Relaxed surfaces of NiPd2Sn6 (P-3m1)

Miller indices refer to the conventional cell with roughly a = 4.5 Å, c = 11.0 Å. A slab's termination, or an adsorbate's site, needn't be the most stable one. Unless it was free, the lattice is the bulk crystal's, which may come from another functional.

A (0001) slab (1 Ni, 2 Pd and 6 Sn atoms), relaxed in RPBE:
9
Lattice="4.627 0 0 -2.3135 4.0071 0 0 0 23.6543" pbc="T T F"
Sn 0 2.671 7.198
Pd 2.314 1.336 8.192
Sn 0 0 9.07
Sn 2.314 1.336 10.98
Ni 0 0 11.827
Sn 0 2.671 12.674
Sn 0 0 14.584
Pd 0 2.671 15.463
Sn 2.314 1.336 16.456

A (0001) slab with C added as an adsorbate (1 C, 3 Ni, 6 Pd and 18 Sn atoms), relaxed in RPBE with the first 18 atoms held:
28
Lattice="0 8.0142 0 -6.9405 4.0071 0 0 0 23.6543" pbc="T T F"
Sn -4.627 2.671 5.948
Sn 0 2.671 5.948
Sn -2.314 6.679 5.948
Pd -2.314 1.336 6.942
Pd -4.627 5.343 6.942
Pd 0 5.343 6.942
Sn 0 0 7.82
Sn -2.314 4.007 7.82
Sn -4.627 8.014 7.82
Sn -2.314 1.336 9.73
Sn -4.627 5.343 9.73
Sn 0 5.343 9.73
Ni 0 0 10.577
Ni -2.314 4.007 10.577
Ni -4.627 8.014 10.577
Sn -4.627 2.671 11.424
Sn 0 2.671 11.424
Sn -2.314 6.679 11.424
Sn -2.343 4.023 13.329
Sn -4.598 8.03 13.329
Sn 0 7.864 13.397
Pd -4.542 2.637 14.236
Pd 0 2.858 14.167
Pd -2.399 6.644 14.236
C 0 1.171 15.321
Sn 0 5.403 15.32
Sn -4.746 5.113 15.657
Sn -2.195 9.12 15.657

A (0001) slab with C added as an adsorbate (1 C, 3 Ni, 6 Pd and 18 Sn atoms), relaxed in RPBE with the first 18 atoms held:
28
Lattice="0 8.0142 0 -6.9405 4.0071 0 0 0 23.6543" pbc="T T F"
Sn -4.627 2.671 5.948
Sn 0 2.671 5.948
Sn -2.314 6.679 5.948
Pd -2.314 1.336 6.942
Pd -4.627 5.343 6.942
Pd 0 5.343 6.942
Sn 0 0 7.82
Sn -2.314 4.007 7.82
Sn -4.627 8.014 7.82
Sn -2.314 1.336 9.73
Sn -4.627 5.343 9.73
Sn 0 5.343 9.73
Ni 0 0 10.577
Ni -2.314 4.007 10.577
Ni -4.627 8.014 10.577
Sn -4.627 2.671 11.424
Sn 0 2.671 11.424
Sn -2.314 6.679 11.424
Sn -0.062 7.978 13.258
Sn -2.143 4.037 13.386
Sn -4.516 8.147 13.386
Pd -4.582 2.918 14.228
Pd -6.705 6.594 14.228
Pd -2.213 6.737 14.251
C -5.456 4.864 14.551
Sn -2.312 1.441 15.29
Sn -6.848 9.299 15.29
Sn -4.092 5.651 15.978

A (0001) slab (3 Ni, 6 Pd and 18 Sn atoms), relaxed in RPBE with the first 18 atoms held:
27
Lattice="0 8.0142 0 -6.9405 4.0071 0 0 0 23.6543" pbc="T T F"
Sn -4.627 2.671 5.948
Sn 0 2.671 5.948
Sn -2.314 6.679 5.948
Pd -2.314 1.336 6.942
Pd -4.627 5.343 6.942
Pd 0 5.343 6.942
Sn 0 0 7.82
Sn -2.314 4.007 7.82
Sn -4.627 8.014 7.82
Sn -2.314 1.336 9.73
Sn -4.627 5.343 9.73
Sn 0 5.343 9.73
Ni 0 0 10.577
Ni -2.314 4.007 10.577
Ni -4.627 8.014 10.577
Sn -4.627 2.671 11.424
Sn 0 2.671 11.424
Sn -2.314 6.679 11.424
Sn -2.314 4.003 13.339
Sn -4.626 8.01 13.339
Sn 0 8.011 13.339
Pd 0 2.668 14.22
Pd -2.314 6.673 14.22
Pd -4.626 10.68 14.22
Sn -4.629 5.336 15.241
Sn 0 5.339 15.237
Sn -2.312 9.344 15.241

A (0001) slab with CH3 added as an adsorbate (1 C, 3 H, 3 Ni, 6 Pd and 18 Sn atoms), relaxed in RPBE with the first 18 atoms held:
31
Lattice="0 8.0142 0 -6.9405 4.0071 0 0 0 23.6543" pbc="T T F"
Sn -4.627 2.671 5.948
Sn 0 2.671 5.948
Sn -2.314 6.679 5.948
Pd -2.314 1.336 6.942
Pd -4.627 5.343 6.942
Pd 0 5.343 6.942
Sn 0 0 7.82
Sn -2.314 4.007 7.82
Sn -4.627 8.014 7.82
Sn -2.314 1.336 9.73
Sn -4.627 5.343 9.73
Sn 0 5.343 9.73
Ni 0 0 10.577
Ni -2.314 4.007 10.577
Ni -4.627 8.014 10.577
Sn -4.627 2.671 11.424
Sn 0 2.671 11.424
Sn -2.314 6.679 11.424
Sn -2.283 3.99 13.346
Sn -4.627 8.049 13.347
Sn -0.03 7.997 13.347
Pd -4.627 2.679 14.211
Pd -6.935 6.676 14.21
Pd -2.32 6.676 14.212
Sn -4.627 5.344 15.181
Sn -2.314 1.336 15.274
Sn -0.001 5.343 15.274
C -4.636 5.346 17.403
H -5.539 4.83 17.749
H -3.74 4.823 17.759
H -4.634 6.384 17.755
